Relaxed surfaces of Ba4Hf3O10 (I4/mmm)

Miller indices refer to the conventional cell with roughly a = 4.2 Å, c = 30.4 Å. A slab's termination, or an adsorbate's site, needn't be the most stable one. Unless it was free, the lattice is the bulk crystal's, which may come from another functional.

A (001) slab (4 Ba, 3 Hf and 10 O atoms), relaxed in r2SCAN:
17
Lattice="4.1752 0 0 0 4.1752 0 0 0 28.3602" pbc="T T F"
O 0 0 7.923
Ba 2.088 2.088 8.043
Hf 0 0 9.957
O 2.088 0 9.983
O 0 2.088 9.983
O 0 0 12.092
Ba 2.088 2.088 12.114
Hf 0 0 14.18
O 2.088 0 14.18
O 0 2.088 14.18
Ba 2.088 2.088 16.247
O 0 0 16.268
Hf 0 0 18.404
O 2.088 0 18.377
O 0 2.088 18.377
Ba 2.088 2.088 20.317
O 0 0 20.438

A (101) slab (24 Ba, 18 Hf and 60 O atoms), relaxed in r2SCAN with the first 36 atoms held:
102
Lattice="8.3505 0 0 -2.0876 15.2255 0 0 0 28.2074" pbc="T T F"
Ba 0 12.312 12.036
Ba 4.175 12.312 12.036
O 2.088 14.367 12.32
O 6.263 14.367 12.32
Ba 2.088 1.196 12.605
Ba 6.263 1.196 12.605
O 0 3.282 12.893
O 4.175 3.282 12.893
Ba 2.088 5.229 13.163
Ba 6.263 5.229 13.163
O 2.088 7.86 13.527
O 6.263 7.86 13.527
O 0 9.94 13.815
Hf 2.088 9.916 13.812
O 4.175 9.94 13.815
Hf 6.263 9.916 13.812
O 2.088 12.011 14.102
O 6.263 12.011 14.102
O 0 14.08 14.388
Hf 2.088 14.08 14.388
O 4.175 14.08 14.388
Hf 6.263 14.08 14.388
O 0 0.925 14.675
O 4.175 0.925 14.675
Hf 0 3.019 14.964
O 2.088 2.995 14.961
Hf 4.175 3.019 14.964
O 6.263 2.995 14.961
O 0 5.076 15.249
O 4.175 5.076 15.249
Ba 0 7.707 15.613
Ba 4.175 7.707 15.613
O 2.088 9.654 15.883
O 6.263 9.654 15.883
Ba 0 11.74 16.172
Ba 4.175 11.74 16.172
Ba 0 13.103 8.096
O -1.839 15.083 8.248
O 1.841 15.085 8.249
Ba 6.259 1.603 8.582
Ba 2.088 1.718 8.619
O -0.016 3.972 8.774
O 4.193 3.962 8.771
Ba 6.265 5.725 9.128
Ba 2.085 5.741 9.15
O 0.001 10.55 9.361
O 2.071 8.376 9.676
O 6.28 8.378 9.674
O 4.175 10.48 9.674
Hf 2.1 10.391 9.782
Hf 6.251 10.39 9.781
O 1.979 12.528 9.87
O 6.373 12.529 9.87
Hf 2.111 14.598 10.177
Hf 6.239 14.598 10.175
O 4.175 14.724 10.268
O 0 14.628 10.36
O -0.02 1.502 10.525
O 4.194 1.502 10.528
Hf -0.006 3.566 10.78
O 2.087 3.567 10.812
Hf 4.181 3.567 10.778
O 6.263 3.579 10.818
O 0.007 5.656 11.111
O 4.167 5.657 11.1
Ba -0.002 8.208 11.472
Ba 4.177 8.211 11.468
O 2.034 10.311 11.731
O 6.316 10.31 11.731
O 2.16 13.759 16.491
O 6.19 13.763 16.491
Ba 2.085 0.679 16.824
Ba 6.265 0.681 16.811
O 0 2.649 17.031
O 4.175 2.62 17.021
Ba 2.076 4.709 17.333
Ba 6.274 4.711 17.333
O 2.079 7.292 17.621
O 6.273 7.293 17.623
O 0 9.312 17.917
O 4.176 9.401 17.869
Hf 2.06 9.368 18.019
Hf 6.292 9.371 18.019
O 2.192 11.475 18.349
O 6.16 11.478 18.347
Hf 2.073 13.581 18.434
Hf 6.276 13.589 18.436
O -0.001 13.497 18.464
O -0.008 0.365 18.742
O 4.184 0.352 18.746
O 4.176 13.414 18.816
Hf -0.001 2.526 18.991
Hf 4.177 2.501 18.981
O 2.085 2.425 19.095
O 6.265 2.434 19.092
O 0.001 4.546 19.128
O 4.174 4.505 19.092
Ba 4.176 7.105 19.575
Ba 0 7.254 19.684
O 2.284 8.869 19.959
O 6.067 8.873 19.959
Ba 4.177 10.927 20.083

A (110) slab (16 Ba, 12 Hf and 40 O atoms), relaxed in r2SCAN:
68
Lattice="5.9047 0 0 -2.9523 15.0817 0 0 0 27.6094" pbc="T T F"
O 4.139 0 8.301
O 1.778 4.262 8.33
O -1.174 10.819 8.33
Ba 2.935 2.078 9.256
Ba -0.017 13.004 9.256
O 0.018 2.076 9.36
Ba 3.035 6.214 9.367
Ba 0.083 8.867 9.367
O 2.97 13.005 9.36
Hf 5.666 0 9.472
Hf 0.223 4.178 9.477
O -0.189 6.184 9.503
O 2.763 8.898 9.503
Hf 3.175 10.904 9.477
O 1.662 0 10.618
O 4.226 4.076 10.647
O 1.274 11.006 10.647
O 4.604 0 11.111
O 1.283 4.171 11.115
O -1.67 10.911 11.115
Hf 2.862 0 12.31
Hf 3.016 4.183 12.309
O 2.979 6.261 12.27
O 0.027 8.82 12.27
Hf 0.063 10.898 12.309
Ba -0.021 2.078 12.378
O 2.921 2.079 12.355
Ba 0.013 6.17 12.35
Ba 2.965 8.912 12.35
O -0.031 13.003 12.355
Ba 2.932 13.004 12.378
O 1.295 0 13.653
O 4.564 4.192 13.669
O 1.612 10.89 13.669
O 1.612 4.192 13.94
O -1.34 10.89 13.94
O 4.247 0 13.957
Ba 2.932 2.078 15.231
Ba -0.021 13.004 15.231
Hf 5.815 0 15.3
O -0.031 2.079 15.254
Hf 0.063 4.183 15.3
Ba 2.965 6.17 15.259
O 0.027 6.261 15.34
O 2.979 8.82 15.34
Ba 0.013 8.912 15.259
Hf 3.016 10.898 15.3
O 2.921 13.003 15.254
O 1.652 0 16.498
O 4.235 4.171 16.495
O 1.283 10.911 16.495
O 4.614 0 16.992
O 1.274 4.076 16.962
O -1.678 11.006 16.962
Hf 2.713 0 18.137
Hf 3.175 4.178 18.132
O 2.763 6.184 18.107
O -0.189 8.898 18.107
Hf 0.223 10.904 18.132
O 2.97 2.076 18.25
Ba 0.083 6.214 18.243
Ba 3.035 8.867 18.243
O 0.018 13.005 18.25
Ba -0.017 2.078 18.353
Ba 2.935 13.004 18.353
O 1.187 0 19.308
O 4.73 4.262 19.28
O 1.778 10.819 19.28

A (101) slab (24 Ba, 18 Hf and 60 O atoms), relaxed in r2SCAN:
102
Lattice="8.3505 0 0 -2.0876 15.2255 0 0 0 28.2074" pbc="T T F"
O 0 0.686 7.966
Ba 1.906 2.331 8.321
Ba 6.445 2.328 8.322
O 0.004 4.405 8.458
O 4.169 4.708 8.459
Ba 2.093 6.387 8.865
Ba 6.259 6.382 8.854
O 6.253 8.928 9.422
O 2.097 8.952 9.436
O 0.002 11.024 9.465
O 4.173 11.033 9.467
Hf 2.089 10.984 9.567
Hf 6.261 10.968 9.564
O 6.265 13.074 9.735
O 4.174 2.031 9.829
O 2.086 13.13 9.755
Hf 6.264 15.098 9.756
O 2.121 0.092 9.931
O 6.23 0.092 9.931
Hf 2.087 15.104 10.103
O 0.001 2.084 10.318
Hf 4.176 4.131 10.398
O 2.093 4.122 10.499
O 6.257 4.116 10.493
Hf -0.001 4.158 10.495
O -0.005 6.233 10.75
O 4.18 6.182 10.864
Ba -0.001 8.827 11.218
Ba 4.177 8.82 11.223
O 6.262 10.824 11.525
O 2.088 10.865 11.516
Ba -0.044 12.868 11.709
Ba 4.219 12.869 11.71
O 6.263 14.922 11.998
O 2.087 15 12.039
Ba 2.02 1.74 12.29
Ba 6.331 1.74 12.29
O 4.178 3.72 12.514
O -0.003 3.899 12.594
Ba 2.113 5.796 12.864
Ba 6.237 5.795 12.867
O 2.083 8.438 13.264
O 6.266 8.444 13.396
O -0.001 10.525 13.572
Hf 2.087 10.481 13.589
O 4.176 10.516 13.57
Hf 6.263 10.512 13.639
O 6.261 12.598 13.809
O 2.089 12.587 13.871
Hf 6.263 14.657 14.016
O 0 14.653 14.104
O 4.175 14.653 14.104
Hf 2.088 14.649 14.191
O -0.002 1.494 14.336
O 4.177 1.483 14.398
Hf 0.001 3.6 14.619
O 2.088 3.556 14.636
Hf 4.175 3.568 14.568
O 6.262 3.565 14.638
O 4.173 5.636 14.812
O 0.004 5.642 14.944
Ba -0.026 8.284 15.343
Ba 4.201 8.286 15.341
O 2.091 10.181 15.613
O 6.26 10.36 15.693
Ba 0.068 12.341 15.918
Ba 4.107 12.341 15.917
O 6.263 14.306 16.169
O 2.087 14.384 16.209
Ba 2.132 1.212 16.498
Ba 6.219 1.212 16.498
O -0.001 3.215 16.692
O 4.176 3.257 16.683
Ba 2.089 5.253 16.989
Ba 6.261 5.261 16.985
O 6.258 7.899 17.343
O 2.093 7.848 17.457
Hf 2.088 9.922 17.713
O -0.005 9.958 17.708
O 4.181 9.964 17.715
Hf 6.262 9.949 17.809
O 2.086 11.996 17.889
Hf 6.263 14.202 18.105
O -0.033 13.988 18.276
O 4.208 13.988 18.277
O 6.264 12.05 18.379
O 0.001 0.951 18.453
O 4.174 1.007 18.473
Hf 2.087 14.208 18.452
Hf -0.002 3.097 18.64
Hf 4.177 3.113 18.643
O 6.265 3.047 18.741
O 2.086 3.057 18.742
O -0.01 5.129 18.771
O 4.186 5.152 18.785
Ba -0.005 7.693 19.342
Ba 4.179 7.698 19.353
O 6.269 9.372 19.749
O 2.084 9.676 19.75
Ba 0.181 11.749 19.886
Ba 3.993 11.753 19.885
O 2.087 13.395 20.242

A (312) slab (32 Ba, 24 Hf and 80 O atoms), relaxed in r2SCAN with the first 56 atoms held:
136
Lattice="13.2033 0 0 2.6407 15.1393 0 0 0 27.1632" pbc="T T F"
Hf 13.203 11.412 11.445
O 13.203 9.344 11.626
Ba 6.602 9.478 11.614
O 1.98 0.518 11.736
O 8.582 0.518 11.736
O 6.602 6.832 11.846
Ba 13.203 6.698 11.858
Hf 6.602 4.763 12.027
O 4.621 11.494 12.1
O 11.223 11.494 12.1
Ba 13.203 2.642 12.213
O 6.602 2.657 12.211
Hf 6.602 0.576 12.394
Ba 2.641 13.649 12.574
O 9.242 13.634 12.576
O 4.621 4.797 12.687
O 11.223 4.797 12.687
Hf 9.242 11.527 12.76
O 9.242 9.459 12.941
Ba 2.641 9.593 12.93
O 4.621 0.633 13.051
O 11.223 0.633 13.051
Ba 9.242 6.813 13.173
O 2.641 6.947 13.161
Hf 2.641 4.879 13.342
O 7.262 11.609 13.416
O 13.863 11.609 13.416
O 2.641 2.772 13.527
Ba 9.242 2.757 13.528
Hf 2.641 0.691 13.709
O 5.281 13.749 13.891
Ba 11.883 13.764 13.89
O 7.262 4.912 14.002
O 13.863 4.912 14.002
Hf 5.281 11.643 14.076
Ba 11.883 9.708 14.245
O 5.281 9.574 14.257
O 0.66 0.748 14.367
O 7.262 0.748 14.367
Ba 5.281 6.928 14.488
O 11.883 7.062 14.476
Hf 11.883 4.994 14.658
O 3.301 11.724 14.731
O 9.902 11.724 14.731
Ba 5.281 2.872 14.843
O 11.883 2.887 14.842
Hf 11.883 0.806 15.024
Ba 7.922 13.879 15.205
O 14.524 13.864 15.206
O 3.301 5.028 15.317
O 9.902 5.028 15.317
Hf 14.524 11.758 15.391
O 14.524 9.689 15.572
Ba 7.922 9.823 15.56
O 3.301 0.864 15.682
O 9.902 0.864 15.682
O 6.292 5.367 7.49
O 5.676 2.071 7.96
Hf 5.189 4.047 8.232
O 2.863 11.145 8.346
O 9.826 11.121 8.393
O 8.05 13.413 8.513
Hf 5.096 0.201 8.627
O 3.281 4.468 8.642
Ba 14.526 13.139 8.788
Hf 7.977 11.157 8.945
Ba 14.582 9.281 9.063
O 9.661 0.161 9.206
O 3.282 0.375 9.17
Ba 7.821 6.632 9.203
O 7.954 9.172 9.309
Hf 1.362 4.554 9.514
O 1.442 6.567 9.539
O 12.748 11.28 9.48
O 5.961 11.342 9.55
Ba 8.053 2.236 9.674
O 1.352 2.448 9.657
Ba 10.71 13.22 9.753
Hf 1.316 0.405 9.904
O 3.88 13.498 9.904
Hf 3.957 11.268 9.971
O 5.824 4.374 10.064
O 12.575 4.582 10.101
Ba 10.643 9.403 10.059
O 12.552 0.376 10.348
O 5.957 0.465 10.348
O 10.359 6.609 10.434
O 3.803 9.243 10.445
Ba 3.894 6.688 10.542
O 10.451 2.593 10.844
Hf 10.667 4.65 10.81
O 8.519 11.486 10.839
Hf 10.552 0.439 10.956
O 2.017 11.468 10.951
Ba 3.904 2.548 11.06
O 8.533 4.624 11.151
Ba 6.488 13.39 11.251
O 13.212 13.532 11.303
O 2.022 4.587 11.363
O 8.026 7.254 15.781
Ba 1.381 6.829 15.867
Hf 7.908 5.119 16.006
O 6.029 11.846 16.088
O 7.932 3.006 16.171
O 12.549 11.878 16.2
Hf 7.898 0.911 16.484
O 5.972 5.123 16.496
O 12.345 5.207 16.618
Hf 10.524 11.866 16.581
O 10.658 13.89 16.606
Ba 1.2 3.167 16.651
Ba 3.783 14.288 16.717
Ba 3.98 9.947 16.857
O 12.332 0.918 17.022
Ba 10.515 6.977 17.045
O 4.249 7.351 16.996
O 10.904 9.877 16.993
O 5.944 0.96 17.079
Ba 10.507 3.059 17.319
O 8.634 11.761 17.393
O 15.062 11.798 17.41
O 4.139 3.087 17.53
Hf 3.973 5.265 17.455
Hf 3.835 1.06 17.562
Ba 13.212 14.365 17.705
O 2.067 5.385 17.803
O 8.562 5.334 17.934
Ba 13.387 10.06 17.871
Hf 6.759 12.104 17.887
O 6.454 14.06 17.98
O 2.01 1.151 18.129
O 8.827 1.213 18.209
Ba 6.469 7.257 18.4
Ba 6.618 3.351 18.619
O 5.909 10.518 18.58
O 5.142 5.415 19.094

A (310) slab (32 Ba, 24 Hf and 80 O atoms), relaxed in r2SCAN with the first 62 atoms held:
136
Lattice="13.2033 0 0 6.6016 15.0817 0 0 0 26.3626" pbc="T T F"
Hf 10.563 0 11.201
Ba 3.961 2.074 11.201
O 10.563 2.089 11.201
Hf 10.563 4.204 11.201
Ba 3.961 6.145 11.201
O 10.563 6.28 11.201
O 3.961 8.802 11.201
Ba 10.563 8.936 11.201
Hf 17.164 10.878 11.201
Ba 10.563 13.008 11.201
O 17.164 12.992 11.201
O 1.98 0 11.861
O 8.582 0 11.861
O 1.98 4.18 11.861
O 8.582 4.18 11.861
O 8.582 10.902 11.861
O 15.184 10.902 11.861
Hf 6.602 0 12.521
O 6.602 2.089 12.521
Ba 13.203 2.074 12.521
Hf 6.602 4.204 12.521
Ba 13.203 6.145 12.521
O 6.602 6.28 12.521
O 13.203 8.802 12.521
Ba 6.602 8.936 12.521
Hf 13.203 10.878 12.521
Ba 6.602 13.008 12.521
O 13.203 12.992 12.521
O 4.621 0 13.181
O 11.223 0 13.181
O 4.621 4.18 13.181
O 11.223 4.18 13.181
O 11.223 10.902 13.181
O 17.824 10.902 13.181
Hf 2.641 0 13.841
O 2.641 2.089 13.841
Ba 9.242 2.074 13.841
Hf 2.641 4.204 13.841
Ba 9.242 6.145 13.841
O 15.844 6.28 13.841
O 9.242 8.802 13.841
Ba 15.844 8.936 13.841
Hf 9.242 10.878 13.841
O 9.242 12.992 13.841
Ba 15.844 13.008 13.841
O 0.66 0 14.502
O 7.262 0 14.502
O 7.262 4.18 14.502
O 13.863 4.18 14.502
O 7.262 10.902 14.502
O 13.863 10.902 14.502
Hf 11.883 0 15.162
Ba 5.281 2.074 15.162
O 11.883 2.089 15.162
Hf 11.883 4.204 15.162
Ba 5.281 6.145 15.162
O 11.883 6.28 15.162
O 5.281 8.802 15.162
Ba 11.883 8.936 15.162
Hf 5.281 10.878 15.162
Ba 11.883 13.008 15.162
O 18.485 12.992 15.162
O 13.41 4.251 8.104
O 6.808 10.83 8.104
O 7.263 0 8.17
O 5.933 5.792 8.218
O 12.535 9.289 8.218
O 5.41 2.124 8.405
O 12.012 12.958 8.405
Hf 5.405 0 8.622
Ba 12.003 6.142 8.617
Ba 5.402 8.94 8.617
Hf 5.138 4.088 8.704
Hf 11.74 10.994 8.704
Ba 11.87 2.21 8.756
Ba 18.472 12.871 8.756
O 10.008 4.198 9.212
O 16.61 10.884 9.212
O 3.347 0 9.285
O 10.037 0 9.261
O 3.316 4.345 9.282
O 9.918 10.737 9.282
Ba 8.126 1.913 9.671
Ba 14.728 13.168 9.671
O 1.256 2.058 9.839
Hf 14.47 4.232 9.77
Ba 7.989 6.109 9.846
Ba 14.59 8.973 9.846
Hf 7.868 10.849 9.77
O 7.858 13.024 9.839
Hf 1.458 0 9.986
O 14.328 6.317 10.01
O 7.727 8.764 10.01
O 12.597 0 10.407
O 5.861 0 10.546
O 5.937 4.14 10.506
O 12.539 10.942 10.506
O 12.565 4.126 10.682
O 5.964 10.956 10.682
O 9.884 0 15.663
O 3.375 4.027 15.783
O 9.977 11.055 15.783
O 3.3 0 15.866
O 9.872 4.171 15.872
O 16.474 10.911 15.872
Hf 7.818 4.154 16.382
Hf 14.419 10.928 16.382
O 8.107 2.123 16.527
O 14.709 12.959 16.527
Hf 8.032 0 16.64
O 8.131 6.163 16.642
O 14.733 8.918 16.642
Ba 1.198 2.227 16.661
Ba 14.463 6.059 16.696
Ba 7.861 9.023 16.696
Ba 7.799 12.854 16.661
O 5.971 0 17.014
O 5.947 4.061 17.086
O 12.37 4.244 17.127
O 5.768 10.838 17.127
O 12.549 11.02 17.086
O 12.425 0 17.157
O 3.96 6.222 17.466
Ba 10.585 6.256 17.541
Ba 3.984 8.825 17.541
O 10.562 8.86 17.466
Hf 4.172 0 17.621
Ba 10.642 1.962 17.648
Ba 17.244 13.12 17.648
Hf 3.893 4.187 17.684
Hf 10.495 10.895 17.684
O 3.807 1.946 17.949
O 10.409 13.136 17.949
O 2.047 4.212 18.228
O 8.649 10.87 18.228
O 9.092 0 18.275
